Relaxed structures from a DFT study of the aqueous cleavage of the Si-O bond of Si(CH3)3-OSi(OH)3 (a cluster model of a silylated oxide or low-k film) by HF with H3PO4; 3 further explicit waters, its parts already together

They can include metastable forms and fragments. Learned potentials proposed many of the starting structures.

The reactants' complex (3 C, 1 F, 22 H, 11 O, 1 P and 2 Si atoms, singlet), relaxed in B3LYP-D4 in a continuum of water:
40
pbc="F F F"
C 2.355 1.043 0.614
Si 2.025 -0.507 -0.362
C 1.623 -0.138 -2.139
C 3.433 -1.716 -0.217
O 0.636 -1.247 0.293
Si 0.248 -1.919 1.748
O -1.269 -2.5 1.626
O 0.421 -0.835 2.95
O 1.28 -3.125 2.132
F -0.021 3.234 -1.316
O -2.702 0.996 -2.416
P -2.239 0.51 -1.015
O -1.499 -0.86 -1.226
O -3.595 0.222 -0.299
O -1.367 1.485 -0.271
O -3.185 -0.598 2.124
O -0.917 2.242 -3.767
O -1.242 1.254 2.466
H 2.598 0.807 1.662
H 1.479 1.709 0.603
H 3.208 1.591 0.181
H 2.509 0.296 -2.633
H 1.343 -1.054 -2.684
H 0.797 0.584 -2.227
H 4.336 -1.3 -0.695
H 3.673 -1.927 0.837
H 3.191 -2.669 -0.714
H -2.022 -1.889 1.81
H -0.114 -0.006 2.866
H 1.46 -3.821 1.483
H -0.557 2.517 -0.873
H -1.984 1.459 -2.992
H -0.695 -1.021 -0.648
H -3.513 -0.124 0.655
H -3.918 -0.72 2.748
H -2.618 0.134 2.474
H -0.43 2.696 -3.048
H -0.273 1.634 -4.164
H -1.227 2.104 2.931
H -1.227 1.459 1.501

The products' complex (3 C, 1 F, 22 H, 11 O, 1 P and 2 Si atoms, singlet), relaxed in B3LYP-D4 in a continuum of water:
40
pbc="F F F"
C 1.105 -4.627 0.637
Si 0.905 -2.807 0.93
C 1.453 -2.273 2.619
C -0.783 -2.181 0.481
O 0.445 1.198 1.537
Si 1.691 1.538 0.546
O 1.587 3.045 -0.074
O 3.016 1.291 1.463
O 1.695 0.56 -0.788
F 1.96 -2.07 -0.134
O -3.118 0.81 -2.004
P -1.744 1.404 -1.567
O -1.645 1.736 -0.113
O -1.607 2.645 -2.509
O -0.669 0.337 -2.009
O 0.806 3.514 -2.688
O -4.023 -1.066 -0.466
O -0.69 4.267 0.517
H 2.14 -4.95 0.837
H 0.848 -4.894 -0.4
H 0.436 -5.189 1.31
H 1.392 -1.179 2.728
H 2.489 -2.589 2.82
H 0.802 -2.728 3.384
H -0.845 -1.088 0.594
H -1.039 -2.442 -0.559
H -1.532 -2.641 1.148
H 0.812 3.602 0.231
H 3.896 1.448 1.089
H 1.919 -0.383 -0.642
H -4.566 -1.716 -0.942
H -3.481 0.064 -1.412
H -0.429 1.287 1.087
H -0.651 3.008 -2.599
H 1.308 2.989 -3.331
H 1.212 3.313 -1.811
H 0.233 0.421 -1.584
H -3.272 -1.576 -0.118
H -1.205 3.445 0.345
H -0.849 4.479 1.449
